Relaxed structures: IrAlO4

Films of IrAlO4 with (100) faces were cut to different thicknesses. Each has the bulk's composition, and bare surfaces. Indices refer to the conventional cell of the ordered crystal (Cmmm). On the tetragonal axes of the simpler crystal in which Al and Ir aren't told apart, (100) is of the type {110}. The in-plane lattice was held at the bulk's, and all atoms relaxed.

The (100) surface of IrAlO4 (Cmmm), 6.2 Å film, relaxed in r2SCAN (doubtful):
12
Lattice="3.0106 0 0 0 6.2933 0 0 0 18.4702" pbc="T T F"
O 1.505 3.147 6.421
Al 0 3.147 7.293
O 0 1.222 7.691
O 0 5.071 7.691
Ir 1.505 0 7.866
O 1.505 3.147 8.764
O 1.505 0 9.706
Ir 1.505 3.147 10.605
O 0 1.925 10.779
O 0 4.369 10.779
Al 0 0 11.177
O 1.505 0 12.049

The (100) surface of IrAlO4 (Cmmm), 6.2 Å film, relaxed in PBEsol:
12
Lattice="3.015 0 0 0 6.2887 0 0 0 18.4702" pbc="T T F"
O 1.508 3.144 6.428
Al 0 3.144 7.318
O 0 1.212 7.696
O 0 5.077 7.696
Ir 1.508 0 7.869
O 1.508 3.144 8.748
O 1.508 0 9.722
Ir 1.508 3.144 10.601
O 0 1.933 10.775
O 0 4.356 10.775
Al 0 0 11.152
O 1.508 0 12.042

The (100) surface of IrAlO4 (Cmmm), 9.3 Å film, relaxed in r2SCAN (doubtful):
18
Lattice="3.0106 0 0 0 6.2933 0 0 0 21.5791" pbc="T T F"
O 1.505 3.147 6.391
Al 0 3.147 7.228
O 0 1.239 7.645
O 0 5.055 7.645
Ir 1.505 0 7.75
O 1.505 3.147 8.974
O 1.505 0 9.635
Al 0 0 10.79
O 0 1.871 10.79
Ir 1.505 3.147 10.79
O 0 4.423 10.79
O 1.505 0 11.944
O 1.505 3.147 12.605
Ir 1.505 0 13.829
O 0 1.239 13.934
O 0 5.055 13.934
Al 0 3.147 14.351
O 1.505 3.147 15.188

The (100) surface of IrAlO4 (Cmmm), 9.3 Å film, relaxed in PBEsol:
18
Lattice="3.015 0 0 0 6.2887 0 0 0 21.5791" pbc="T T F"
O 1.508 3.144 6.42
Al 0 3.144 7.295
O 0 1.221 7.646
O 0 5.067 7.646
Ir 1.508 0 7.755
O 1.508 3.144 8.955
O 1.508 0 9.64
Al 0 0 10.79
O 0 1.878 10.79
Ir 1.508 3.144 10.79
O 0 4.411 10.79
O 1.508 0 11.94
O 1.508 3.144 12.624
Ir 1.508 0 13.824
O 0 1.221 13.933
O 0 5.067 13.933
Al 0 3.144 14.284
O 1.508 3.144 15.159

The (100) surface of IrAlO4 (Cmmm), 12.4 Å film, relaxed in r2SCAN:
24
Lattice="3.0106 0 0 0 6.2933 0 0 0 24.688" pbc="T T F"
O 1.505 3.147 6.413
Al 0 3.147 7.303
O 0 1.233 7.685
O 0 5.061 7.685
Ir 1.505 0 7.806
O 1.505 3.147 8.86
O 1.505 0 9.674
Ir 1.505 3.147 10.694
O 0 1.894 10.767
O 0 4.399 10.767
Al 0 0 10.9
O 1.505 0 12.014
O 1.505 3.147 12.674
Al 0 3.147 13.788
O 0 1.252 13.921
O 0 5.041 13.921
Ir 1.505 0 13.994
O 1.505 3.147 15.014
O 1.505 0 15.828
Ir 1.505 3.147 16.882
O 0 1.914 17.003
O 0 4.379 17.003
Al 0 0 17.385
O 1.505 0 18.275

The (100) surface of IrAlO4 (Cmmm), 12.4 Å film, relaxed in PBEsol:
24
Lattice="3.015 0 0 0 6.2887 0 0 0 24.688" pbc="T T F"
O 1.508 3.144 6.419
Al 0 3.144 7.332
O 0 1.219 7.686
O 0 5.07 7.686
Ir 1.508 0 7.81
O 1.508 3.144 8.848
O 1.508 0 9.681
Ir 1.508 3.144 10.693
O 0 1.902 10.764
O 0 4.387 10.764
Al 0 0 10.903
O 1.508 0 12.014
O 1.508 3.144 12.674
Al 0 3.144 13.785
O 0 1.243 13.924
O 0 5.046 13.924
Ir 1.508 0 13.995
O 1.508 3.144 15.007
O 1.508 0 15.84
Ir 1.508 3.144 16.878
O 0 1.925 17.002
O 0 4.363 17.002
Al 0 0 17.356
O 1.508 0 18.269
